Relaxed structures from a DFT study of adsorbed atomic Cl on the (111) surface of Cu (Fm-3m); unreconstructed, with the A step (close-packed, with a square microfacet), on the vicinal (557) surface with terraces 12.4 Å wide, one Cl per 7.6 Å of step

They can include metastable forms, forms that only their symmetry keeps from distorting, and reference structures, such as a clean host or a free molecule. Many lattices were held, and may come from another functional.

A slab (28 Cu atoms), relaxed in PBEsol with the first 14 atoms held:
28
Lattice="2.524 0 0 1.262 12.5568 0 0 0 23.7" pbc="T T F"
Cu 3.155 8.561 5.507
Cu 1.893 10.718 5.866
Cu 1.893 0.317 6.224
Cu 0.631 2.473 6.583
Cu 1.893 4.63 6.942
Cu 3.155 6.786 7.301
Cu 1.893 8.942 7.659
Cu 3.155 11.098 8.018
Cu 0.631 0.698 8.377
Cu 1.893 2.854 8.736
Cu 0.631 5.01 9.094
Cu 1.893 7.166 9.453
Cu 3.155 9.322 9.812
Cu 1.893 11.479 10.171
Cu 1.893 1.078 10.509
Cu 0.631 3.24 10.864
Cu 1.893 5.406 11.239
Cu 3.155 7.546 11.608
Cu 1.893 9.708 11.951
Cu 3.155 11.868 12.302
Cu 0.631 1.472 12.643
Cu 1.893 3.655 12.985
Cu 0.631 5.814 13.434
Cu 1.893 7.961 13.734
Cu 3.155 10.096 14.083
Cu 1.893 12.228 14.426
Cu 1.893 1.797 14.767
Cu 0.631 3.904 15.042

A slab (1 Cl and 84 Cu atoms), relaxed in PBEsol with the first 42 atoms held:
85
Lattice="7.5721 0 0 3.786 12.5568 0 0 0 23.7" pbc="T T F"
Cu 3.155 8.561 5.507
Cu 5.679 8.561 5.507
Cu 8.203 8.561 5.507
Cu 4.417 10.718 5.866
Cu 6.941 10.718 5.866
Cu 9.465 10.718 5.866
Cu 1.893 0.317 6.224
Cu 4.417 0.317 6.224
Cu 6.941 0.317 6.224
Cu 3.155 2.473 6.583
Cu 5.679 2.473 6.583
Cu 8.203 2.473 6.583
Cu 1.893 4.63 6.942
Cu 4.417 4.63 6.942
Cu 6.941 4.63 6.942
Cu 3.155 6.786 7.301
Cu 5.679 6.786 7.301
Cu 8.203 6.786 7.301
Cu 4.417 8.942 7.659
Cu 6.941 8.942 7.659
Cu 9.465 8.942 7.659
Cu 5.679 11.098 8.018
Cu 8.203 11.098 8.018
Cu 10.727 11.098 8.018
Cu 0.631 0.698 8.377
Cu 3.155 0.698 8.377
Cu 5.679 0.698 8.377
Cu 1.893 2.854 8.736
Cu 4.417 2.854 8.736
Cu 6.941 2.854 8.736
Cu 3.155 5.01 9.094
Cu 5.679 5.01 9.094
Cu 8.203 5.01 9.094
Cu 4.417 7.166 9.453
Cu 6.941 7.166 9.453
Cu 9.465 7.166 9.453
Cu 3.155 9.322 9.812
Cu 5.679 9.322 9.812
Cu 8.203 9.322 9.812
Cu 4.417 11.479 10.171
Cu 6.941 11.479 10.171
Cu 9.465 11.479 10.171
Cu 1.893 1.075 10.507
Cu 4.417 1.069 10.512
Cu 6.941 1.069 10.512
Cu 3.155 3.237 10.861
Cu 5.679 3.234 10.861
Cu 8.203 3.237 10.861
Cu 1.893 5.396 11.232
Cu 4.417 5.401 11.23
Cu 6.941 5.401 11.23
Cu 3.142 7.546 11.621
Cu 5.679 7.544 11.59
Cu 8.216 7.546 11.621
Cu 4.404 9.705 11.958
Cu 6.954 9.705 11.958
Cu 9.465 9.697 11.972
Cu 8.204 11.844 12.317
Cu 10.726 11.844 12.317
Cu 5.679 11.867 12.296
Cu 0.63 1.469 12.637
Cu 3.156 1.469 12.637
Cu 5.679 1.466 12.636
Cu 1.893 3.645 12.983
Cu 4.418 3.646 12.981
Cu 6.94 3.646 12.981
Cu 3.161 5.793 13.414
Cu 5.679 5.798 13.418
Cu 8.197 5.793 13.414
Cu 4.439 7.941 13.71
Cu 6.919 7.941 13.71
Cu 9.465 7.909 13.783
Cu 3.192 10.105 14.136
Cu 5.679 10.106 14.064
Cu 8.166 10.105 14.136
Cu 4.426 12.252 14.42
Cu 6.932 12.252 14.42
Cu 9.465 12.272 14.413
Cu 1.893 1.812 14.765
Cu 4.415 1.813 14.767
Cu 6.943 1.813 14.767
Cu 3.156 3.916 15.039
Cu 5.679 3.916 15.042
Cu 8.202 3.916 15.039
Cl 9.465 9.104 15.81

A slab (1 Cl and 84 Cu atoms), relaxed in PBEsol with the first 42 atoms held:
85
Lattice="7.5721 0 0 3.786 12.5568 0 0 0 23.7" pbc="T T F"
Cu 3.155 8.561 5.507
Cu 5.679 8.561 5.507
Cu 8.203 8.561 5.507
Cu 4.417 10.718 5.866
Cu 6.941 10.718 5.866
Cu 9.465 10.718 5.866
Cu 1.893 0.317 6.224
Cu 4.417 0.317 6.224
Cu 6.941 0.317 6.224
Cu 3.155 2.473 6.583
Cu 5.679 2.473 6.583
Cu 8.203 2.473 6.583
Cu 1.893 4.63 6.942
Cu 4.417 4.63 6.942
Cu 6.941 4.63 6.942
Cu 3.155 6.786 7.301
Cu 5.679 6.786 7.301
Cu 8.203 6.786 7.301
Cu 4.417 8.942 7.659
Cu 6.941 8.942 7.659
Cu 9.465 8.942 7.659
Cu 5.679 11.098 8.018
Cu 8.203 11.098 8.018
Cu 10.727 11.098 8.018
Cu 0.631 0.698 8.377
Cu 3.155 0.698 8.377
Cu 5.679 0.698 8.377
Cu 1.893 2.854 8.736
Cu 4.417 2.854 8.736
Cu 6.941 2.854 8.736
Cu 3.155 5.01 9.094
Cu 5.679 5.01 9.094
Cu 8.203 5.01 9.094
Cu 4.417 7.166 9.453
Cu 6.941 7.166 9.453
Cu 9.465 7.166 9.453
Cu 3.155 9.322 9.812
Cu 5.679 9.322 9.812
Cu 8.203 9.322 9.812
Cu 4.417 11.479 10.171
Cu 6.941 11.479 10.171
Cu 9.465 11.479 10.171
Cu 1.894 1.077 10.507
Cu 4.417 1.075 10.505
Cu 6.941 1.077 10.507
Cu 3.154 3.238 10.86
Cu 5.68 3.238 10.86
Cu 8.203 3.232 10.86
Cu 4.417 5.403 11.223
Cu 1.886 5.405 11.254
Cu 6.948 5.405 11.254
Cu 3.143 7.544 11.618
Cu 5.691 7.544 11.618
Cu 8.203 7.54 11.623
Cu 4.417 9.705 11.944
Cu 6.943 9.686 11.96
Cu 9.463 9.686 11.96
Cu 5.68 11.864 12.296
Cu 8.203 11.861 12.295
Cu 10.727 11.864 12.296
Cu 0.631 1.46 12.637
Cu 3.155 1.465 12.637
Cu 5.679 1.465 12.637
Cu 1.89 3.638 12.987
Cu 4.417 3.641 12.979
Cu 6.944 3.638 12.987
Cu 3.178 5.789 13.406
Cu 5.656 5.789 13.406
Cu 8.203 5.772 13.454
Cu 4.417 7.965 13.72
Cu 6.904 7.967 13.785
Cu 9.502 7.967 13.785
Cu 3.163 10.112 14.074
Cu 5.671 10.112 14.074
Cu 8.203 10.132 14.069
Cu 4.417 12.229 14.425
Cu 6.939 12.23 14.425
Cu 9.467 12.23 14.425
Cu 1.895 1.786 14.764
Cu 4.417 1.784 14.764
Cu 6.939 1.786 14.764
Cu 3.159 3.885 15.036
Cu 5.675 3.885 15.036
Cu 8.203 3.862 15.069
Cl 8.203 7.108 15.515

A slab (1 Cl and 84 Cu atoms), relaxed in PBEsol with the first 42 atoms held:
85
Lattice="7.5721 0 0 3.786 12.5568 0 0 0 23.7" pbc="T T F"
Cu 3.155 8.561 5.507
Cu 5.679 8.561 5.507
Cu 8.203 8.561 5.507
Cu 4.417 10.718 5.866
Cu 6.941 10.718 5.866
Cu 9.465 10.718 5.866
Cu 1.893 0.317 6.224
Cu 4.417 0.317 6.224
Cu 6.941 0.317 6.224
Cu 3.155 2.473 6.583
Cu 5.679 2.473 6.583
Cu 8.203 2.473 6.583
Cu 1.893 4.63 6.942
Cu 4.417 4.63 6.942
Cu 6.941 4.63 6.942
Cu 3.155 6.786 7.301
Cu 5.679 6.786 7.301
Cu 8.203 6.786 7.301
Cu 4.417 8.942 7.659
Cu 6.941 8.942 7.659
Cu 9.465 8.942 7.659
Cu 5.679 11.098 8.018
Cu 8.203 11.098 8.018
Cu 10.727 11.098 8.018
Cu 0.631 0.698 8.377
Cu 3.155 0.698 8.377
Cu 5.679 0.698 8.377
Cu 1.893 2.854 8.736
Cu 4.417 2.854 8.736
Cu 6.941 2.854 8.736
Cu 3.155 5.01 9.094
Cu 5.679 5.01 9.094
Cu 8.203 5.01 9.094
Cu 4.417 7.166 9.453
Cu 6.941 7.166 9.453
Cu 9.465 7.166 9.453
Cu 3.155 9.322 9.812
Cu 5.679 9.322 9.812
Cu 8.203 9.322 9.812
Cu 4.417 11.479 10.171
Cu 6.941 11.479 10.171
Cu 9.465 11.479 10.171
Cu 1.896 1.077 10.512
Cu 4.414 1.077 10.512
Cu 6.941 1.081 10.533
Cu 3.155 3.231 10.863
Cu 5.677 3.233 10.866
Cu 8.205 3.233 10.866
Cu 1.894 5.397 11.235
Cu 4.416 5.397 11.235
Cu 6.941 5.397 11.238
Cu 3.155 7.532 11.608
Cu 5.678 7.537 11.604
Cu 8.204 7.537 11.604
Cu 4.417 9.699 11.947
Cu 6.941 9.699 11.947
Cu 9.465 9.699 11.947
Cu 5.678 11.86 12.297
Cu 8.204 11.86 12.297
Cu 10.727 11.862 12.294
Cu 0.654 1.471 12.672
Cu 3.155 1.471 12.673
Cu 5.656 1.471 12.672
Cu 1.904 3.644 12.995
Cu 4.406 3.644 12.995
Cu 6.941 3.637 12.974
Cu 3.155 5.795 13.441
Cu 5.675 5.808 13.423
Cu 8.207 5.808 13.423
Cu 4.414 7.945 13.731
Cu 6.941 7.946 13.731
Cu 9.468 7.945 13.731
Cu 3.155 10.081 14.074
Cu 5.677 10.075 14.076
Cu 8.205 10.075 14.076
Cu 4.414 12.206 14.417
Cu 6.941 12.194 14.398
Cu 9.468 12.206 14.417
Cu 1.861 1.77 14.827
Cu 4.449 1.77 14.827
Cu 6.941 1.791 14.762
Cu 5.707 3.93 15.021
Cu 8.175 3.93 15.021
Cu 3.155 3.991 15.085
Cl 3.155 2.394 16.725

A slab (1 Cl and 84 Cu atoms), relaxed in PBEsol with the first 42 atoms held:
85
Lattice="7.5721 0 0 3.786 12.5568 0 0 0 23.7" pbc="T T F"
Cu 3.155 8.561 5.507
Cu 5.679 8.561 5.507
Cu 8.203 8.561 5.507
Cu 4.417 10.718 5.866
Cu 6.941 10.718 5.866
Cu 9.465 10.718 5.866
Cu 1.893 0.317 6.224
Cu 4.417 0.317 6.224
Cu 6.941 0.317 6.224
Cu 3.155 2.473 6.583
Cu 5.679 2.473 6.583
Cu 8.203 2.473 6.583
Cu 1.893 4.63 6.942
Cu 4.417 4.63 6.942
Cu 6.941 4.63 6.942
Cu 3.155 6.786 7.301
Cu 5.679 6.786 7.301
Cu 8.203 6.786 7.301
Cu 4.417 8.942 7.659
Cu 6.941 8.942 7.659
Cu 9.465 8.942 7.659
Cu 5.679 11.098 8.018
Cu 8.203 11.098 8.018
Cu 10.727 11.098 8.018
Cu 0.631 0.698 8.377
Cu 3.155 0.698 8.377
Cu 5.679 0.698 8.377
Cu 1.893 2.854 8.736
Cu 4.417 2.854 8.736
Cu 6.941 2.854 8.736
Cu 3.155 5.01 9.094
Cu 5.679 5.01 9.094
Cu 8.203 5.01 9.094
Cu 4.417 7.166 9.453
Cu 6.941 7.166 9.453
Cu 9.465 7.166 9.453
Cu 3.155 9.322 9.812
Cu 5.679 9.322 9.812
Cu 8.203 9.322 9.812
Cu 4.417 11.479 10.171
Cu 6.941 11.479 10.171
Cu 9.465 11.479 10.171
Cu 1.893 1.075 10.513
Cu 4.413 1.079 10.514
Cu 6.945 1.079 10.514
Cu 3.153 3.233 10.866
Cu 5.679 3.239 10.878
Cu 8.205 3.233 10.866
Cu 1.893 5.393 11.241
Cu 4.421 5.393 11.239
Cu 6.937 5.393 11.239
Cu 3.154 7.534 11.603
Cu 5.679 7.53 11.607
Cu 8.204 7.534 11.603
Cu 4.418 9.694 11.947
Cu 6.94 9.694 11.947
Cu 9.465 9.697 11.947
Cu 5.679 11.851 12.298
Cu 8.201 11.858 12.297
Cu 10.729 11.858 12.297
Cu 5.679 1.464 12.631
Cu 0.643 1.467 12.66
Cu 3.143 1.467 12.66
Cu 1.893 3.644 13.01
Cu 4.395 3.645 13.005
Cu 6.963 3.645 13.005
Cu 3.156 5.795 13.422
Cu 5.679 5.795 13.439
Cu 8.202 5.795 13.422
Cu 4.416 7.941 13.731
Cu 6.942 7.941 13.731
Cu 9.465 7.941 13.729
Cu 3.157 10.078 14.074
Cu 5.679 10.076 14.076
Cu 8.201 10.078 14.074
Cu 4.419 12.208 14.421
Cu 6.939 12.208 14.421
Cu 9.465 12.204 14.415
Cu 4.432 1.768 14.744
Cu 6.926 1.768 14.744
Cu 1.893 1.773 14.807
Cu 5.679 3.885 15.031
Cu 3.212 3.929 15.103
Cu 8.146 3.929 15.103
Cl 1.893 3.402 16.848

A slab (1 Cl and 84 Cu atoms), relaxed in PBEsol with the first 42 atoms held:
85
Lattice="7.5721 0 0 3.786 12.5568 0 0 0 23.7" pbc="T T F"
Cu 3.155 8.561 5.507
Cu 5.679 8.561 5.507
Cu 8.203 8.561 5.507
Cu 4.417 10.718 5.866
Cu 6.941 10.718 5.866
Cu 9.465 10.718 5.866
Cu 1.893 0.317 6.224
Cu 4.417 0.317 6.224
Cu 6.941 0.317 6.224
Cu 3.155 2.473 6.583
Cu 5.679 2.473 6.583
Cu 8.203 2.473 6.583
Cu 1.893 4.63 6.942
Cu 4.417 4.63 6.942
Cu 6.941 4.63 6.942
Cu 3.155 6.786 7.301
Cu 5.679 6.786 7.301
Cu 8.203 6.786 7.301
Cu 4.417 8.942 7.659
Cu 6.941 8.942 7.659
Cu 9.465 8.942 7.659
Cu 5.679 11.098 8.018
Cu 8.203 11.098 8.018
Cu 10.727 11.098 8.018
Cu 0.631 0.698 8.377
Cu 3.155 0.698 8.377
Cu 5.679 0.698 8.377
Cu 1.893 2.854 8.736
Cu 4.417 2.854 8.736
Cu 6.941 2.854 8.736
Cu 3.155 5.01 9.094
Cu 5.679 5.01 9.094
Cu 8.203 5.01 9.094
Cu 4.417 7.166 9.453
Cu 6.941 7.166 9.453
Cu 9.465 7.166 9.453
Cu 3.155 9.322 9.812
Cu 5.679 9.322 9.812
Cu 8.203 9.322 9.812
Cu 4.417 11.479 10.171
Cu 6.941 11.479 10.171
Cu 9.465 11.479 10.171
Cu 1.893 1.08 10.509
Cu 4.416 1.082 10.509
Cu 6.942 1.082 10.509
Cu 3.155 3.242 10.866
Cu 5.679 3.244 10.886
Cu 8.204 3.242 10.866
Cu 1.893 5.401 11.241
Cu 4.421 5.399 11.241
Cu 6.937 5.399 11.241
Cu 3.155 7.548 11.601
Cu 5.679 7.54 11.607
Cu 8.203 7.548 11.601
Cu 4.419 9.706 11.95
Cu 6.939 9.706 11.95
Cu 9.465 9.71 11.948
Cu 5.679 11.867 12.299
Cu 8.203 11.869 12.299
Cu 10.728 11.869 12.299
Cu 0.631 1.477 12.64
Cu 3.155 1.477 12.64
Cu 5.679 1.475 12.634
Cu 1.893 3.66 13.015
Cu 4.389 3.659 13.022
Cu 6.969 3.659 13.022
Cu 3.159 5.821 13.407
Cu 5.679 5.807 13.438
Cu 8.199 5.821 13.407
Cu 4.418 7.96 13.733
Cu 6.94 7.96 13.733
Cu 9.465 7.962 13.727
Cu 3.155 10.097 14.079
Cu 5.679 10.097 14.08
Cu 8.203 10.097 14.079
Cu 4.417 12.228 14.426
Cu 6.941 12.228 14.426
Cu 9.465 12.231 14.421
Cu 1.893 1.8 14.732
Cu 4.416 1.799 14.749
Cu 6.942 1.799 14.749
Cu 5.679 3.898 15.049
Cu 3.201 3.96 15.138
Cu 8.157 3.96 15.138
Cl 1.893 4.464 16.849

A slab (1 Cl and 84 Cu atoms), relaxed in PBEsol with the first 42 atoms held:
85
Lattice="7.5721 0 0 3.786 12.5568 0 0 0 23.7" pbc="T T F"
Cu 3.155 8.561 5.507
Cu 5.679 8.561 5.507
Cu 8.203 8.561 5.507
Cu 4.417 10.718 5.866
Cu 6.941 10.718 5.866
Cu 9.465 10.718 5.866
Cu 1.893 0.317 6.224
Cu 4.417 0.317 6.224
Cu 6.941 0.317 6.224
Cu 3.155 2.473 6.583
Cu 5.679 2.473 6.583
Cu 8.203 2.473 6.583
Cu 1.893 4.63 6.942
Cu 4.417 4.63 6.942
Cu 6.941 4.63 6.942
Cu 3.155 6.786 7.301
Cu 5.679 6.786 7.301
Cu 8.203 6.786 7.301
Cu 4.417 8.942 7.659
Cu 6.941 8.942 7.659
Cu 9.465 8.942 7.659
Cu 5.679 11.098 8.018
Cu 8.203 11.098 8.018
Cu 10.727 11.098 8.018
Cu 0.631 0.698 8.377
Cu 3.155 0.698 8.377
Cu 5.679 0.698 8.377
Cu 1.893 2.854 8.736
Cu 4.417 2.854 8.736
Cu 6.941 2.854 8.736
Cu 3.155 5.01 9.094
Cu 5.679 5.01 9.094
Cu 8.203 5.01 9.094
Cu 4.417 7.166 9.453
Cu 6.941 7.166 9.453
Cu 9.465 7.166 9.453
Cu 3.155 9.322 9.812
Cu 5.679 9.322 9.812
Cu 8.203 9.322 9.812
Cu 4.417 11.479 10.171
Cu 6.941 11.479 10.171
Cu 9.465 11.479 10.171
Cu 1.892 1.069 10.509
Cu 4.417 1.069 10.509
Cu 6.942 1.069 10.509
Cu 3.154 3.228 10.862
Cu 5.68 3.228 10.862
Cu 8.203 3.217 10.869
Cu 1.893 5.391 11.232
Cu 4.417 5.391 11.234
Cu 6.942 5.391 11.232
Cu 3.154 7.533 11.598
Cu 5.68 7.533 11.598
Cu 8.203 7.533 11.592
Cu 4.417 9.694 11.963
Cu 6.922 9.695 11.963
Cu 9.484 9.695 11.963
Cu 5.671 11.842 12.316
Cu 8.203 11.844 12.294
Cu 10.735 11.842 12.316
Cu 3.153 1.454 12.638
Cu 5.681 1.454 12.638
Cu 0.631 1.427 12.664
Cu 1.892 3.635 12.981
Cu 4.417 3.634 12.982
Cu 6.942 3.635 12.981
Cu 3.152 5.786 13.422
Cu 5.682 5.786 13.422
Cu 8.203 5.788 13.421
Cu 4.417 7.904 13.7
Cu 6.948 7.917 13.719
Cu 9.458 7.917 13.719
Cu 3.11 10.041 14.123
Cu 5.724 10.041 14.123
Cu 8.203 10.076 14.065
Cu 6.964 12.239 14.403
Cu 9.442 12.239 14.403
Cu 4.417 12.261 14.483
Cu 1.903 1.812 14.766
Cu 4.417 1.807 14.77
Cu 6.931 1.812 14.766
Cu 3.155 3.911 15.041
Cu 5.679 3.911 15.041
Cu 8.203 3.91 15.042
Cl 4.417 10.49 16.006

A slab (1 Cl and 84 Cu atoms), relaxed in PBEsol with the first 42 atoms held:
85
Lattice="7.5721 0 0 3.786 12.5568 0 0 0 23.7" pbc="T T F"
Cu 3.155 8.561 5.507
Cu 5.679 8.561 5.507
Cu 8.203 8.561 5.507
Cu 4.417 10.718 5.866
Cu 6.941 10.718 5.866
Cu 9.465 10.718 5.866
Cu 1.893 0.317 6.224
Cu 4.417 0.317 6.224
Cu 6.941 0.317 6.224
Cu 3.155 2.473 6.583
Cu 5.679 2.473 6.583
Cu 8.203 2.473 6.583
Cu 1.893 4.63 6.942
Cu 4.417 4.63 6.942
Cu 6.941 4.63 6.942
Cu 3.155 6.786 7.301
Cu 5.679 6.786 7.301
Cu 8.203 6.786 7.301
Cu 4.417 8.942 7.659
Cu 6.941 8.942 7.659
Cu 9.465 8.942 7.659
Cu 5.679 11.098 8.018
Cu 8.203 11.098 8.018
Cu 10.727 11.098 8.018
Cu 0.631 0.698 8.377
Cu 3.155 0.698 8.377
Cu 5.679 0.698 8.377
Cu 1.893 2.854 8.736
Cu 4.417 2.854 8.736
Cu 6.941 2.854 8.736
Cu 3.155 5.01 9.094
Cu 5.679 5.01 9.094
Cu 8.203 5.01 9.094
Cu 4.417 7.166 9.453
Cu 6.941 7.166 9.453
Cu 9.465 7.166 9.453
Cu 3.155 9.322 9.812
Cu 5.679 9.322 9.812
Cu 8.203 9.322 9.812
Cu 4.417 11.479 10.171
Cu 6.941 11.479 10.171
Cu 9.465 11.479 10.171
Cu 1.893 1.079 10.509
Cu 4.415 1.081 10.509
Cu 6.943 1.081 10.509
Cu 3.154 3.24 10.866
Cu 5.679 3.242 10.885
Cu 8.204 3.24 10.866
Cu 1.893 5.398 11.241
Cu 4.422 5.397 11.24
Cu 6.936 5.397 11.24
Cu 3.155 7.545 11.601
Cu 5.679 7.538 11.607
Cu 8.203 7.545 11.601
Cu 4.419 9.703 11.949
Cu 6.939 9.703 11.949
Cu 9.465 9.707 11.948
Cu 5.679 11.863 12.3
Cu 8.202 11.865 12.3
Cu 10.728 11.865 12.3
Cu 0.632 1.473 12.639
Cu 3.154 1.473 12.639
Cu 5.679 1.471 12.632
Cu 1.893 3.656 13.015
Cu 4.389 3.653 13.02
Cu 6.969 3.653 13.02
Cu 3.159 5.814 13.407
Cu 5.679 5.802 13.437
Cu 8.199 5.814 13.407
Cu 4.418 7.955 13.732
Cu 6.94 7.955 13.732
Cu 9.465 7.956 13.725
Cu 3.155 10.091 14.078
Cu 5.679 10.091 14.08
Cu 8.203 10.091 14.078
Cu 4.417 12.222 14.425
Cu 6.941 12.222 14.425
Cu 9.465 12.223 14.42
Cu 1.893 1.792 14.731
Cu 4.417 1.79 14.746
Cu 6.941 1.79 14.746
Cu 5.679 3.89 15.045
Cu 3.201 3.95 15.136
Cu 8.157 3.95 15.136
Cl 1.893 4.35 16.875
